Relaxed point defects in SrBe2N2 (I4/mcm)

Each is one defect in a periodic cell, named by the atoms that it adds and removes. Nearby atoms may have rearranged, and its site needn't be the most stable one. Unless it was free, the lattice is the bulk crystal's, which may come from another functional.

Te in place of one N atom (Be32N31Sr16Te, charge +1), loosely relaxed in r2SCAN:
80
Lattice="5.5974 5.5974 -7.5645 5.5974 5.5974 7.5645 5.5974 -5.5974 -7.5645" pbc="T T T"
N 10.256 1.859 -11.469
Be 9.112 0.712 -11.367
Be 11.904 2.091 -11.359
N 9.338 -0.938 -11.348
Sr 8.445 2.917 -9.568
Sr 8.391 -2.791 -9.458
Sr 13.951 2.833 -9.443
N 9.436 1.03 -7.981
N 6.571 1.97 -7.873
Be 9.495 -0.561 -7.778
Be 7.844 1.094 -7.778
N 6.445 -3.847 -7.651
Be 10.55 2.147 -7.681
Be 6.321 3.563 -7.636
Be 9.126 4.902 -7.551
Be 14.683 4.855 -7.554
Be 6.066 -2.335 -7.455
N 12.171 1.877 -7.518
Be 11.921 3.52 -7.489
N 10.275 3.764 -7.516
N 13.044 4.645 -7.467
N 7.485 4.669 -7.541
Te 7.551 -0.86 -6.683
Sr 13.986 2.831 -5.661
Sr 5.572 5.569 -5.697
Sr 11.234 5.583 -5.662
Sr 8.4 2.817 -5.626
Sr 5.185 0.2 -5.509
Be 4.896 -2.094 -3.793
Be 7.657 -0.746 -3.82
Be 9.083 0.683 -3.756
N 10.239 1.844 -3.824
Be 11.893 2.083 -3.763
Be 10.487 3.493 -3.762
N 6.537 3.723 -3.828
Be 7.689 4.863 -3.813
Be 13.29 4.887 -3.767
N 7.471 6.513 -3.756
N 13.055 6.528 -3.791
N 9.336 -0.964 -3.72
N 3.724 -0.926 -3.745
N 7.431 0.929 -3.729
N 4.618 1.871 -3.651
Be 6.299 2.082 -3.725
Be 4.877 3.516 -3.744
N 12.137 3.729 -3.73
N 9.335 4.627 -3.748
N 10.266 7.417 -3.654
Be 11.916 7.669 -3.749
N 6.519 -1.888 -3.627
Be 3.447 0.729 -3.621
Be 9.129 6.243 -3.624
Sr 5.722 5.639 -2.003
Sr 5.636 -0.047 -1.88
Sr 11.164 -0.029 -1.919
Sr 8.374 2.762 -1.919
Sr 11.206 5.588 -1.893
N 4.772 3.763 -0.306
Be 2.068 0.689 -0.059
N 9.28 0.872 -0.086
Be 10.368 1.964 -0.098
Be 4.926 2.105 -0.114
Be 6.368 3.517 -0.071
N 10.147 3.638 -0.085
Be 9.09 4.859 -0.058
Be 10.508 7.716 -0.113
Be 7.663 0.683 0.009
N 3.736 0.975 -0.045
N 6.552 1.857 0.025
N 7.469 4.681 0.026
Be 7.707 6.322 0.014
N 9.381 6.525 -0.046
N 10.256 9.339 0.03
Sr 8.373 2.764 1.865
Sr 5.623 5.594 1.94
Sr 3 2.393 2.047
N 6.532 3.727 3.731
Be 4.887 3.495 3.841
Be 7.668 4.883 3.75
N 7.425 6.525 3.814

Te in place of one N atom (Be32N31Sr16Te, charge -1), loosely relaxed in r2SCAN:
80
Lattice="5.5974 5.5974 -7.5645 5.5974 5.5974 7.5645 5.5974 -5.5974 -7.5645" pbc="T T T"
N 9.326 -0.97 -11.514
Be 9.07 0.678 -11.454
N 10.227 1.834 -11.381
Be 11.88 2.079 -11.369
Sr 13.969 2.839 -9.476
Sr 11.128 -0.013 -9.431
Sr 8.373 2.731 -9.431
Te 7.565 -0.859 -8.697
Be 6.096 -2.302 -7.78
N 12.2 1.907 -7.602
Be 10.57 2.179 -7.562
Be 11.944 3.548 -7.593
N 10.303 3.805 -7.597
N 7.489 4.664 -7.553
N 13.062 4.671 -7.632
Be 9.132 4.906 -7.565
Be 14.699 4.876 -7.564
N 6.46 -3.82 -7.487
N 9.469 1.073 -7.481
Be 6.328 3.542 -7.473
Be 9.35 -0.546 -7.278
Be 7.843 0.946 -7.29
N 6.577 1.928 -7.308
Sr 8.382 -2.733 -5.687
Sr 5.647 -0.016 -5.697
Sr 13.976 2.823 -5.707
Sr 11.222 5.576 -5.702
Sr 8.445 2.837 -5.59
Sr 5.588 5.578 -5.646
N 12.093 3.696 -4.075
Be 3.534 0.627 -3.974
Be 9.025 6.338 -3.98
N 4.669 1.808 -3.93
Be 4.881 3.495 -3.892
N 13.017 6.528 -3.934
N 10.202 7.475 -3.93
Be 11.888 7.683 -3.889
Be 4.875 -2.112 -3.782
N 6.529 -1.867 -3.797
N 3.731 -0.979 -3.773
Be 7.694 -0.7 -3.801
Be 6.313 2.069 -3.774
Be 11.903 2.089 -3.814
Be 10.483 3.505 -3.835
N 6.518 3.729 -3.762
N 9.306 4.668 -3.848
Be 13.235 4.835 -3.799
Be 7.648 4.883 -3.757
N 7.414 6.528 -3.812
Be 9.099 0.703 -3.689
N 10.248 1.856 -3.682
N 9.344 -0.94 -3.609
N 7.45 0.946 -3.614
Sr 10.737 5.828 -2.058
Sr 3.049 2.317 -2.037
Sr 5.641 -0.033 -1.915
Sr 8.366 2.784 -1.862
Be 7.669 0.709 0.001
N 6.544 1.872 0.025
N 7.46 4.69 -0.024
Be 7.705 6.335 -0.018
N 9.374 6.539 -0.003
N 10.267 9.35 0.03
Be 2.071 0.696 0.086
N 9.294 0.904 0.052
N 3.731 0.981 0.068
Be 10.39 1.998 0.103
Be 4.912 2.125 0.139
Be 6.34 3.536 0.072
N 10.172 3.67 0.059
Be 9.091 4.878 0.055
Be 10.517 7.711 0.094
N 4.733 3.786 0.284
Sr 8.375 2.802 1.919
Sr 5.655 5.654 1.974
Be 4.868 3.519 3.793
N 6.531 3.722 3.8
Be 7.682 4.852 3.821
N 7.46 6.507 3.756
Sr 5.584 5.57 5.703

Te in place of one N atom (Be32N31Sr16Te, atomic moments summing to 0.4 μB), loosely relaxed in r2SCAN:
80
Lattice="5.5974 5.5974 -7.5645 5.5974 5.5974 7.5645 5.5974 -5.5974 -7.5645" pbc="T T T"
N 9.329 -0.967 -11.503
Be 9.073 0.679 -11.442
Be 11.884 2.082 -11.354
N 10.228 1.836 -11.335
Sr 11.162 -0.012 -9.468
Sr 8.381 2.767 -9.468
Sr 13.974 2.846 -9.482
Te 7.588 -0.822 -8.67
Be 6.105 -2.292 -7.774
N 12.179 1.893 -7.623
Be 11.931 3.537 -7.633
N 10.285 3.782 -7.621
N 7.481 4.669 -7.571
N 13.056 4.664 -7.647
Be 9.127 4.901 -7.582
Be 14.694 4.873 -7.57
N 6.47 -3.811 -7.513
Be 10.555 2.161 -7.496
Be 6.322 3.55 -7.483
Be 9.401 -0.567 -7.304
Be 7.828 1.001 -7.31
N 9.448 1.05 -7.269
N 6.567 1.942 -7.277
Sr 8.375 -2.766 -5.676
Sr 5.625 -0.023 -5.679
Sr 13.96 2.822 -5.701
Sr 11.217 5.565 -5.7
Sr 8.438 2.883 -5.569
Sr 5.584 5.581 -5.649
Be 3.532 0.635 -3.966
N 12.098 3.7 -4.034
Be 9.03 6.333 -3.968
N 4.668 1.812 -3.921
Be 4.878 3.495 -3.881
N 13.021 6.528 -3.931
N 10.204 7.472 -3.922
Be 11.889 7.677 -3.88
Be 4.88 -2.109 -3.785
N 6.53 -1.87 -3.794
N 3.732 -0.977 -3.807
Be 7.691 -0.705 -3.817
Be 6.312 2.07 -3.793
Be 11.9 2.09 -3.802
Be 10.485 3.506 -3.807
N 9.308 4.672 -3.834
Be 13.239 4.842 -3.8
N 7.415 6.526 -3.81
N 9.342 -0.936 -3.695
Be 9.105 0.711 -3.713
N 7.455 0.942 -3.696
N 10.251 1.861 -3.658
N 6.517 3.731 -3.736
Be 7.651 4.884 -3.75
Sr 10.725 5.82 -2.055
Sr 3.024 2.331 -2.048
Sr 5.645 -0.019 -1.918
Sr 8.367 2.78 -1.872
Be 7.67 0.703 -0.006
N 3.737 0.971 0.044
N 6.546 1.868 -0.009
N 10.179 3.675 0.044
N 7.463 4.684 -0.015
Be 7.698 6.33 -0.021
N 9.366 6.536 0.024
N 10.261 9.346 -0.004
Be 2.074 0.696 0.063
N 9.297 0.901 0.061
Be 10.394 2 0.079
Be 4.916 2.112 0.125
Be 6.348 3.526 0.077
Be 9.089 4.875 0.054
Be 10.505 7.714 0.113
N 4.743 3.77 0.304
Sr 8.377 2.786 1.914
Sr 5.687 5.641 1.993
N 7.464 6.507 3.747
Be 4.87 3.516 3.77
N 6.534 3.718 3.819
Be 7.684 4.853 3.815
Sr 5.58 5.57 5.69
